Relaxed surfaces of LaBa24O25 (R-3m)

Miller indices refer to the conventional cell with roughly a = 19.5 Å, c = 9.6 Å. A slab's termination, or an adsorbate's site, needn't be the most stable one. Unless it was free, the lattice is the bulk crystal's, which may come from another functional.

A (50-52) slab (72 Ba, 3 La and 75 O atoms), relaxed in r2SCAN:
150
Lattice="19.5318 0 0 0 19.5327 0 0 0 21.8385" pbc="T T F"
Ba 9.758 9.766 7.946
Ba 13.667 1.948 8.146
Ba 17.578 1.938 8.141
Ba 1.945 1.962 8.142
Ba 9.78 5.872 8.144
Ba 13.666 5.857 8.126
Ba 13.682 9.766 8.141
Ba 9.78 13.661 8.144
Ba 13.666 13.675 8.126
Ba 1.945 17.571 8.142
Ba 13.667 17.585 8.146
Ba 17.578 17.595 8.141
Ba 5.86 1.94 8.167
Ba 9.779 1.948 8.151
Ba 5.908 5.805 8.161
Ba 17.519 5.81 8.152
Ba 1.951 5.908 8.161
Ba 5.823 9.766 8.158
Ba 17.612 9.766 8.164
Ba 1.951 13.625 8.161
Ba 5.908 13.728 8.161
Ba 17.519 13.723 8.152
Ba 5.86 17.593 8.167
Ba 9.779 17.584 8.151
O 3.896 0 8.276
O 7.831 0 8.294
O 11.706 0 8.304
O 19.528 0 8.273
O 11.761 3.88 8.322
O 19.484 3.888 8.287
O 3.935 3.961 8.278
O 7.766 3.96 8.294
O 15.636 3.961 8.289
O 7.838 7.835 8.294
O 15.633 7.787 8.286
O 11.672 7.851 8.296
O 0.21 8.027 8.285
O 3.696 8.014 8.293
La 1.951 9.766 8.309
O 0.21 11.506 8.285
O 3.696 11.519 8.293
O 7.838 11.698 8.294
O 11.672 11.682 8.296
O 15.633 11.745 8.286
O 3.935 15.572 8.278
O 7.766 15.573 8.294
O 15.636 15.571 8.289
O 19.484 15.645 8.287
O 11.761 15.653 8.322
O 15.622 0 8.518
O 1.953 9.766 10.621
Ba -0.002 0 10.908
Ba 3.891 0 10.912
Ba 7.827 0 10.926
Ba 11.72 0 10.931
La 15.625 0 10.919
O 13.836 1.792 10.926
O 17.413 1.792 10.913
O 5.859 1.946 10.919
O 1.934 1.964 10.899
O 9.784 1.964 10.939
Ba -0.001 3.913 10.906
Ba 3.894 3.898 10.906
Ba 7.823 3.898 10.933
Ba 11.718 3.913 10.933
Ba 15.625 3.899 10.919
O 1.925 5.844 10.906
O 9.793 5.844 10.933
O 17.591 5.848 10.861
O 5.859 5.878 10.919
Ba 3.901 7.81 10.936
Ba 7.816 7.81 10.902
Ba 11.732 7.814 10.906
Ba 15.625 7.81 10.919
Ba 19.518 7.814 10.932
O 5.859 9.766 10.919
O 13.671 9.766 10.922
O 17.578 9.766 10.916
Ba 3.901 11.722 10.936
Ba 7.816 11.722 10.902
Ba 11.732 11.718 10.906
Ba 15.625 11.723 10.919
Ba 19.518 11.718 10.932
O 1.925 13.689 10.906
O 5.859 13.655 10.919
O 9.793 13.689 10.933
O 17.591 13.684 10.861
Ba -0.001 15.62 10.906
Ba 3.894 15.634 10.906
Ba 7.823 15.634 10.933
Ba 11.718 15.62 10.933
Ba 15.625 15.633 10.919
O 1.934 17.569 10.899
O 5.859 17.586 10.919
O 9.784 17.569 10.939
O 13.836 17.74 10.926
O 17.413 17.74 10.913
O 13.659 5.848 10.978
O 13.659 13.684 10.978
O 9.765 9.766 11.218
O 15.628 0 13.321
O 0.012 0 13.535
O 3.886 0 13.545
O 19.489 3.88 13.517
O 3.952 3.96 13.545
O 15.614 3.961 13.549
O 3.88 7.835 13.544
O 0.046 7.851 13.543
O 8.022 8.014 13.546
La 9.767 9.766 13.53
O 8.022 11.519 13.546
O 0.046 11.682 13.543
O 3.88 11.698 13.544
O 3.952 15.573 13.545
O 15.614 15.571 13.549
O 19.489 15.653 13.517
O 7.822 0 13.562
O 11.721 0 13.565
O 11.766 3.888 13.552
O 7.783 3.961 13.56
O 15.617 7.787 13.552
O 11.508 8.027 13.553
O 11.508 11.506 13.553
O 15.617 11.745 13.552
O 7.783 15.572 13.56
O 11.766 15.645 13.552
Ba 1.939 1.948 13.687
Ba 5.858 1.94 13.671
Ba 13.672 1.938 13.698
Ba 17.583 1.948 13.692
Ba 9.773 1.962 13.696
Ba 5.81 5.805 13.677
Ba 13.73 5.81 13.686
Ba 1.938 5.872 13.695
Ba 9.767 5.908 13.678
Ba 17.583 5.857 13.713
Ba 5.895 9.766 13.681
Ba 13.638 9.766 13.674
Ba 17.568 9.766 13.698
Ba 9.767 13.625 13.678
Ba 1.938 13.661 13.695
Ba 5.81 13.728 13.677
Ba 13.73 13.723 13.686
Ba 17.583 13.675 13.713
Ba 1.939 17.584 13.687
Ba 5.858 17.593 13.671
Ba 9.773 17.571 13.696
Ba 13.672 17.595 13.698
Ba 17.583 17.585 13.692
Ba 1.96 9.766 13.892

A (50-52) slab with H added as an adsorbate (72 Ba, 1 H, 3 La and 75 O atoms), relaxed in r2SCAN with the first 99 atoms held:
151
Lattice="19.5318 0 0 0 19.5327 0 0 0 21.8385" pbc="T T F"
Ba 9.758 9.766 6.696
Ba 5.86 1.94 6.917
Ba 9.779 1.948 6.901
Ba 13.667 1.948 6.896
Ba 17.578 1.938 6.891
Ba 1.945 1.962 6.892
Ba 5.908 5.805 6.911
Ba 17.519 5.81 6.902
Ba 1.951 5.908 6.911
Ba 9.78 5.872 6.894
Ba 13.666 5.857 6.876
Ba 5.823 9.766 6.908
Ba 13.682 9.766 6.891
Ba 17.612 9.766 6.914
Ba 1.951 13.625 6.911
Ba 5.908 13.728 6.911
Ba 9.78 13.661 6.894
Ba 13.666 13.675 6.876
Ba 17.519 13.723 6.902
Ba 1.945 17.571 6.892
Ba 5.86 17.593 6.917
Ba 9.779 17.584 6.901
Ba 13.667 17.585 6.896
Ba 17.578 17.595 6.891
O 3.896 0 7.026
O 7.831 0 7.044
O 19.528 0 7.023
O 19.484 3.888 7.037
O 3.935 3.961 7.028
O 7.766 3.96 7.044
O 15.636 3.961 7.039
O 7.838 7.835 7.044
O 15.633 7.787 7.036
O 11.672 7.851 7.046
O 0.21 8.027 7.035
O 3.696 8.014 7.043
O 0.21 11.506 7.035
O 3.696 11.519 7.043
O 7.838 11.698 7.044
O 11.672 11.682 7.046
O 15.633 11.745 7.036
O 3.935 15.572 7.028
O 7.766 15.573 7.044
O 15.636 15.571 7.039
O 19.484 15.645 7.037
O 11.706 0 7.054
O 11.761 3.88 7.072
La 1.951 9.766 7.059
O 11.761 15.653 7.072
O 15.622 0 7.268
O 1.953 9.766 9.371
O 1.934 1.964 9.649
O 17.591 5.848 9.611
O 17.591 13.684 9.611
O 1.934 17.569 9.649
Ba -0.002 0 9.658
Ba 3.891 0 9.662
Ba 7.827 0 9.676
Ba 11.72 0 9.681
La 15.625 0 9.669
O 13.836 1.792 9.676
O 17.413 1.792 9.663
O 5.859 1.946 9.669
O 9.784 1.964 9.689
Ba -0.001 3.913 9.656
Ba 3.894 3.898 9.656
Ba 7.823 3.898 9.683
Ba 11.718 3.913 9.683
Ba 15.625 3.899 9.669
O 1.925 5.844 9.656
O 9.793 5.844 9.683
O 13.659 5.848 9.728
O 5.859 5.878 9.669
Ba 3.901 7.81 9.686
Ba 7.816 7.81 9.652
Ba 11.732 7.814 9.656
Ba 15.625 7.81 9.669
Ba 19.518 7.814 9.682
O 5.859 9.766 9.669
O 13.671 9.766 9.672
O 17.578 9.766 9.666
Ba 3.901 11.722 9.686
Ba 7.816 11.722 9.652
Ba 11.732 11.718 9.656
Ba 15.625 11.723 9.669
Ba 19.518 11.718 9.682
O 1.925 13.689 9.656
O 5.859 13.655 9.669
O 9.793 13.689 9.683
O 13.659 13.684 9.728
Ba -0.001 15.62 9.656
Ba 3.894 15.634 9.656
Ba 7.823 15.634 9.683
Ba 11.718 15.62 9.683
Ba 15.625 15.633 9.669
O 5.859 17.586 9.669
O 9.784 17.569 9.689
O 13.836 17.74 9.676
O 17.413 17.74 9.663
O 9.761 9.766 9.983
O 15.631 0 12.08
O 0.009 0 12.295
O 3.871 0 12.276
O 11.737 0 12.296
O 11.765 3.865 12.306
O 19.487 3.874 12.272
O 3.968 3.955 12.298
O 7.785 3.982 12.291
O 15.616 3.959 12.305
O 0.046 7.847 12.294
O 3.879 7.837 12.297
O 15.608 7.783 12.305
O 8.003 8 12.303
O 11.493 8.033 12.309
La 9.764 9.766 12.287
O 8.003 11.533 12.303
O 11.493 11.5 12.309
O 0.046 11.686 12.294
O 3.879 11.696 12.297
O 15.608 11.749 12.305
O 3.968 15.577 12.298
O 7.785 15.551 12.291
O 15.616 15.573 12.305
O 11.765 15.667 12.306
O 19.487 15.659 12.272
O 7.824 0 12.407
Ba 1.907 1.935 12.448
Ba 17.579 1.955 12.439
Ba 5.838 5.847 12.435
Ba 13.74 5.807 12.44
Ba 1.947 5.874 12.446
Ba 9.752 5.937 12.441
Ba 5.883 9.766 12.433
Ba 13.635 9.766 12.426
Ba 17.563 9.766 12.449
Ba 9.752 13.596 12.441
Ba 1.947 13.659 12.446
Ba 5.838 13.686 12.435
Ba 13.74 13.726 12.44
Ba 1.907 17.598 12.448
Ba 17.579 17.578 12.439
Ba 13.699 1.923 12.457
Ba 5.736 2.057 12.475
Ba 9.892 2.08 12.503
Ba 17.591 5.862 12.463
Ba 17.591 13.67 12.463
Ba 5.736 17.475 12.475
Ba 9.892 17.453 12.503
Ba 13.699 17.61 12.457
Ba 1.952 9.766 12.648
H 7.821 0 13.383

A (50-52) slab with CH3 added as an adsorbate (72 Ba, 1 C, 3 H, 3 La and 75 O atoms), relaxed in r2SCAN with the first 99 atoms held:
154
Lattice="19.5318 0 0 0 19.5327 0 0 0 21.8385" pbc="T T F"
Ba 9.758 9.766 6.696
Ba 5.86 1.94 6.917
Ba 9.779 1.948 6.901
Ba 13.667 1.948 6.896
Ba 17.578 1.938 6.891
Ba 1.945 1.962 6.892
Ba 5.908 5.805 6.911
Ba 17.519 5.81 6.902
Ba 1.951 5.908 6.911
Ba 9.78 5.872 6.894
Ba 13.666 5.857 6.876
Ba 5.823 9.766 6.908
Ba 13.682 9.766 6.891
Ba 17.612 9.766 6.914
Ba 1.951 13.625 6.911
Ba 5.908 13.728 6.911
Ba 9.78 13.661 6.894
Ba 13.666 13.675 6.876
Ba 17.519 13.723 6.902
Ba 1.945 17.571 6.892
Ba 5.86 17.593 6.917
Ba 9.779 17.584 6.901
Ba 13.667 17.585 6.896
Ba 17.578 17.595 6.891
O 3.896 0 7.026
O 7.831 0 7.044
O 19.528 0 7.023
O 19.484 3.888 7.037
O 3.935 3.961 7.028
O 7.766 3.96 7.044
O 15.636 3.961 7.039
O 7.838 7.835 7.044
O 15.633 7.787 7.036
O 11.672 7.851 7.046
O 0.21 8.027 7.035
O 3.696 8.014 7.043
O 0.21 11.506 7.035
O 3.696 11.519 7.043
O 7.838 11.698 7.044
O 11.672 11.682 7.046
O 15.633 11.745 7.036
O 3.935 15.572 7.028
O 7.766 15.573 7.044
O 15.636 15.571 7.039
O 19.484 15.645 7.037
O 11.706 0 7.054
O 11.761 3.88 7.072
La 1.951 9.766 7.059
O 11.761 15.653 7.072
O 15.622 0 7.268
O 1.953 9.766 9.371
O 1.934 1.964 9.649
O 17.591 5.848 9.611
O 17.591 13.684 9.611
O 1.934 17.569 9.649
Ba -0.002 0 9.658
Ba 3.891 0 9.662
Ba 7.827 0 9.676
Ba 11.72 0 9.681
La 15.625 0 9.669
O 13.836 1.792 9.676
O 17.413 1.792 9.663
O 5.859 1.946 9.669
O 9.784 1.964 9.689
Ba -0.001 3.913 9.656
Ba 3.894 3.898 9.656
Ba 7.823 3.898 9.683
Ba 11.718 3.913 9.683
Ba 15.625 3.899 9.669
O 1.925 5.844 9.656
O 9.793 5.844 9.683
O 13.659 5.848 9.728
O 5.859 5.878 9.669
Ba 3.901 7.81 9.686
Ba 7.816 7.81 9.652
Ba 11.732 7.814 9.656
Ba 15.625 7.81 9.669
Ba 19.518 7.814 9.682
O 5.859 9.766 9.669
O 13.671 9.766 9.672
O 17.578 9.766 9.666
Ba 3.901 11.722 9.686
Ba 7.816 11.722 9.652
Ba 11.732 11.718 9.656
Ba 15.625 11.723 9.669
Ba 19.518 11.718 9.682
O 1.925 13.689 9.656
O 5.859 13.655 9.669
O 9.793 13.689 9.683
O 13.659 13.684 9.728
Ba -0.001 15.62 9.656
Ba 3.894 15.634 9.656
Ba 7.823 15.634 9.683
Ba 11.718 15.62 9.683
Ba 15.625 15.633 9.669
O 5.859 17.586 9.669
O 9.784 17.569 9.689
O 13.836 17.74 9.676
O 17.413 17.74 9.663
O 9.761 9.767 9.986
O 15.615 0.001 12.074
O 0.023 0 12.289
O 3.91 0 12.287
O 11.681 0.006 12.305
O 7.783 3.919 12.303
O 11.748 3.872 12.304
O 19.487 3.864 12.269
O 3.977 3.96 12.292
O 15.606 3.951 12.301
O 3.892 7.826 12.294
O 15.605 7.781 12.305
O 0.051 7.852 12.295
O 8.007 7.996 12.299
O 11.481 8.033 12.308
La 9.761 9.766 12.288
O 8.006 11.54 12.3
O 11.481 11.501 12.308
O 0.05 11.687 12.295
O 3.896 11.711 12.294
O 15.604 11.755 12.305
O 3.978 15.574 12.292
O 7.788 15.62 12.304
O 15.603 15.587 12.301
O 11.749 15.666 12.304
O 19.486 15.669 12.269
Ba 5.727 2.071 12.433
Ba 13.745 5.808 12.446
Ba 5.829 5.863 12.441
Ba 9.758 5.954 12.444
Ba 5.879 9.766 12.447
Ba 13.636 9.767 12.427
Ba 17.567 9.766 12.449
Ba 9.758 13.578 12.445
Ba 5.828 13.668 12.441
Ba 13.745 13.725 12.446
Ba 5.726 17.461 12.432
O 7.79 0.006 12.548
Ba 1.888 1.939 12.455
Ba 13.717 1.924 12.467
Ba 17.578 1.952 12.455
Ba 9.906 2.101 12.461
Ba 1.944 5.879 12.456
Ba 17.591 5.858 12.468
Ba 1.944 13.655 12.456
Ba 17.592 13.674 12.468
Ba 9.906 17.431 12.464
Ba 1.889 17.595 12.455
Ba 13.719 17.607 12.468
Ba 17.579 17.58 12.455
Ba 1.951 9.766 12.663
C 7.894 19.52 13.93
H 8.941 0.027 14.308
H 7.39 0.836 14.442
H 7.47 18.612 14.412
